Relaxed structures: P63/mmc GaSe(0001) on Pnma GeSe(100)

7 cells of GaSe(0001) on 5 of GeSe(100), with [11-20] along [010]; the film is strained by +4.8% and −3.5% in the plane and −0.2% along its normal. The learned potential PET-MAD placed the film on the substrate, for up to three pairs of terminations. DFT then relaxed up to 6 Å on each side of the interface, with the rest of the substrate held and the rest of the film rigid, and the same atoms of each slab alone.

The interface (42 Ga, 50 Ge and 92 Se atoms), relaxed in r2SCAN+rVV10:
184
Lattice="3.7854 0 0 0 22.8555 0 0 0 64" pbc="T T F"
Ge 2.833 2.819 7.62
Ge 2.833 7.391 7.62
Ge 2.833 11.962 7.62
Ge 2.833 16.533 7.62
Ge 2.833 21.104 7.62
Se 0.943 4.536 7.832
Se 0.943 9.107 7.832
Se 0.943 13.678 7.832
Se 0.943 18.25 7.832
Se 0.943 22.821 7.832
Se 2.837 2.262 10.093
Se 2.837 6.833 10.093
Se 2.837 11.404 10.093
Se 2.837 15.975 10.093
Se 2.837 20.546 10.093
Ge 0.944 0.552 10.309
Ge 0.944 5.123 10.309
Ge 0.944 9.694 10.309
Ge 0.944 14.265 10.309
Ge 0.944 18.836 10.309
Ge 2.839 4.04 13.136
Ge 2.839 8.611 13.136
Ge 2.839 13.182 13.136
Ge 2.839 17.753 13.136
Ge 2.839 22.324 13.136
Se 0.946 2.337 13.404
Se 0.946 6.908 13.404
Se 0.946 11.479 13.404
Se 0.946 16.05 13.404
Se 0.946 20.622 13.404
Se 2.839 0.052 15.633
Se 2.839 4.623 15.633
Se 2.839 9.194 15.633
Se 2.839 13.765 15.633
Se 2.839 18.336 15.633
Ge 0.946 1.754 15.9
Ge 0.946 6.325 15.9
Ge 0.946 10.896 15.9
Ge 0.946 15.467 15.9
Ge 0.946 20.039 15.9
Ge 2.839 2.817 18.588
Ge 2.839 7.388 18.588
Ge 2.839 11.959 18.588
Ge 2.839 16.53 18.588
Ge 2.839 21.101 18.588
Se 0.946 4.519 18.856
Se 0.946 9.091 18.856
Se 0.946 13.662 18.856
Se 0.946 18.233 18.856
Se 0.946 22.804 18.856
Se 2.839 2.234 21.085
Se 2.839 6.805 21.085
Se 2.839 11.376 21.085
Se 2.839 15.947 21.085
Se 2.839 20.518 21.085
Ge 0.946 0.531 21.353
Ge 0.946 5.103 21.353
Ge 0.946 9.674 21.353
Ge 0.946 14.245 21.353
Ge 0.946 18.816 21.353
Ge 2.839 4.04 24.041
Ge 2.839 8.611 24.041
Ge 2.839 13.182 24.041
Ge 2.839 17.753 24.041
Ge 2.839 22.324 24.041
Se 0.946 2.337 24.308
Se 0.946 6.908 24.308
Se 0.946 11.479 24.308
Se 0.946 16.05 24.308
Se 0.946 20.622 24.308
Se 2.839 0.052 26.537
Se 2.839 4.623 26.537
Se 2.839 9.194 26.537
Se 2.839 13.765 26.537
Se 2.839 18.336 26.537
Ge 0.946 1.754 26.805
Ge 0.946 6.325 26.805
Ge 0.946 10.896 26.805
Ge 0.946 15.467 26.805
Ge 0.946 20.039 26.805
Ge 2.888 7.428 29.559
Ge 2.83 21.135 29.595
Ge 2.852 2.816 29.663
Ge 2.873 11.969 29.707
Ge 2.857 16.541 29.689
Se 0.94 -0.002 29.794
Se 0.966 4.538 29.831
Se 0.99 9.142 29.788
Se 0.979 13.69 29.901
Se 0.958 18.262 29.869
Se 2.892 6.862 32.042
Se 2.831 20.599 32.087
Se 2.834 2.252 32.154
Se 2.876 11.359 32.184
Se 2.871 15.989 32.18
Ge 0.943 0.516 32.289
Ge 0.999 5.145 32.284
Ge 0.983 9.621 32.296
Ge 0.94 18.878 32.327
Ge 0.979 14.265 32.375
Se 0.214 3.705 35.644
Se 2.92 13.505 35.641
Se 1.293 16.761 35.643
Se 1.856 0.442 35.657
Se 2.364 6.966 35.653
Se 0.755 10.236 35.661
Se 3.471 20.022 35.656
Ga 3.784 1.54 36.801
Ga 2.142 4.791 36.798
Ga 0.512 8.055 36.801
Ga 2.687 11.341 36.798
Ga 1.066 14.594 36.796
Ga 3.227 17.845 36.796
Ga 1.616 21.12 36.798
Ga 3.77 1.532 39.242
Ga 2.147 4.795 39.238
Ga 0.522 8.062 39.241
Ga 2.687 11.329 39.241
Ga 1.065 14.591 39.238
Ga 3.227 17.854 39.237
Ga 1.606 21.123 39.24
Se 1.837 0.439 40.385
Se 0.215 3.704 40.385
Se 2.378 6.969 40.385
Se 0.755 10.234 40.385
Se 2.918 13.5 40.385
Se 1.296 16.765 40.385
Se 3.459 20.03 40.385
Se 3.748 1.534 43.647
Se 2.126 4.8 43.647
Se 0.503 8.065 43.647
Se 2.666 11.33 43.647
Se 1.044 14.595 43.647
Se 3.207 17.86 43.647
Se 1.585 21.125 43.647
Ga 1.816 0.441 44.797
Ga 0.194 3.706 44.797
Ga 2.357 6.971 44.797
Ga 0.734 10.237 44.797
Ga 2.898 13.502 44.797
Ga 1.275 16.767 44.797
Ga 3.438 20.032 44.797
Ga 1.815 0.444 47.232
Ga 0.192 3.709 47.232
Ga 2.355 6.974 47.232
Ga 0.733 10.239 47.232
Ga 2.896 13.504 47.232
Ga 1.274 16.769 47.232
Ga 3.437 20.034 47.232
Se 3.748 1.537 48.379
Se 2.126 4.802 48.379
Se 0.503 8.067 48.379
Se 2.666 11.332 48.379
Se 1.044 14.597 48.379
Se 3.207 17.862 48.379
Se 1.585 21.127 48.379
Se 1.838 0.441 51.644
Se 0.215 3.706 51.644
Se 2.378 6.971 51.644
Se 0.756 10.237 51.644
Se 2.919 13.502 51.644
Se 1.297 16.767 51.644
Se 3.46 20.032 51.644
Ga 3.77 1.534 52.79
Ga 2.147 4.799 52.79
Ga 0.525 8.064 52.79
Ga 2.688 11.329 52.79
Ga 1.066 14.594 52.79
Ga 3.229 17.859 52.79
Ga 1.607 21.124 52.79
Ga 3.771 1.532 55.231
Ga 2.148 4.798 55.231
Ga 0.526 8.063 55.231
Ga 2.689 11.328 55.231
Ga 1.067 14.593 55.231
Ga 3.23 17.858 55.231
Ga 1.608 21.123 55.231
Se 1.839 0.44 56.38
Se 0.216 3.705 56.38
Se 2.379 6.97 56.38
Se 0.757 10.235 56.38
Se 2.92 13.5 56.38
Se 1.298 16.765 56.38
Se 3.461 20.03 56.38

The strained slab of P63/mmc GaSe(0001) alone (42 Ga and 42 Se atoms), relaxed in r2SCAN+rVV10:
84
Lattice="3.7854 0 0 0 22.8555 0 0 0 34.56" pbc="T T F"
Se 1.838 0.437 6.914
Se 0.215 3.702 6.914
Se 2.378 6.967 6.914
Se 0.756 10.232 6.914
Se 2.919 13.498 6.914
Se 1.297 16.763 6.914
Se 3.46 20.028 6.914
Ga 3.77 1.53 8.064
Ga 2.147 4.795 8.064
Ga 0.525 8.06 8.064
Ga 2.688 11.325 8.064
Ga 1.066 14.59 8.064
Ga 3.229 17.855 8.064
Ga 1.606 21.12 8.064
Ga 3.769 1.531 10.504
Ga 2.146 4.796 10.504
Ga 0.524 8.061 10.504
Ga 2.687 11.326 10.504
Ga 1.065 14.591 10.504
Ga 3.228 17.857 10.504
Ga 1.606 21.122 10.504
Se 1.837 0.439 11.651
Se 0.215 3.704 11.651
Se 2.378 6.969 11.651
Se 0.755 10.234 11.651
Se 2.918 13.5 11.651
Se 1.296 16.765 11.651
Se 3.459 20.03 11.651
Se 3.748 1.534 14.913
Se 2.126 4.8 14.913
Se 0.503 8.065 14.913
Se 2.666 11.33 14.913
Se 1.044 14.595 14.913
Se 3.207 17.86 14.913
Se 1.585 21.125 14.913
Ga 1.816 0.441 16.064
Ga 0.194 3.706 16.064
Ga 2.357 6.971 16.064
Ga 0.734 10.237 16.064
Ga 2.898 13.502 16.064
Ga 1.275 16.767 16.064
Ga 3.438 20.032 16.064
Ga 1.815 0.444 18.498
Ga 0.192 3.709 18.498
Ga 2.355 6.974 18.498
Ga 0.733 10.239 18.498
Ga 2.896 13.504 18.498
Ga 1.274 16.769 18.498
Ga 3.437 20.034 18.498
Se 3.748 1.537 19.645
Se 2.126 4.802 19.645
Se 0.503 8.067 19.645
Se 2.666 11.332 19.645
Se 1.044 14.597 19.645
Se 3.207 17.862 19.645
Se 1.585 21.127 19.645
Se 1.838 0.441 22.91
Se 0.215 3.706 22.91
Se 2.378 6.971 22.91
Se 0.756 10.237 22.91
Se 2.919 13.502 22.91
Se 1.297 16.767 22.91
Se 3.46 20.032 22.91
Ga 3.77 1.534 24.056
Ga 2.147 4.799 24.056
Ga 0.525 8.064 24.056
Ga 2.688 11.329 24.056
Ga 1.066 14.594 24.056
Ga 3.229 17.859 24.056
Ga 1.607 21.124 24.056
Ga 3.771 1.532 26.497
Ga 2.148 4.798 26.497
Ga 0.526 8.063 26.497
Ga 2.689 11.328 26.497
Ga 1.067 14.593 26.497
Ga 3.23 17.858 26.497
Ga 1.608 21.123 26.497
Se 1.839 0.44 27.646
Se 0.216 3.705 27.646
Se 2.379 6.97 27.646
Se 0.757 10.235 27.646
Se 2.92 13.5 27.646
Se 1.298 16.765 27.646
Se 3.461 20.03 27.646
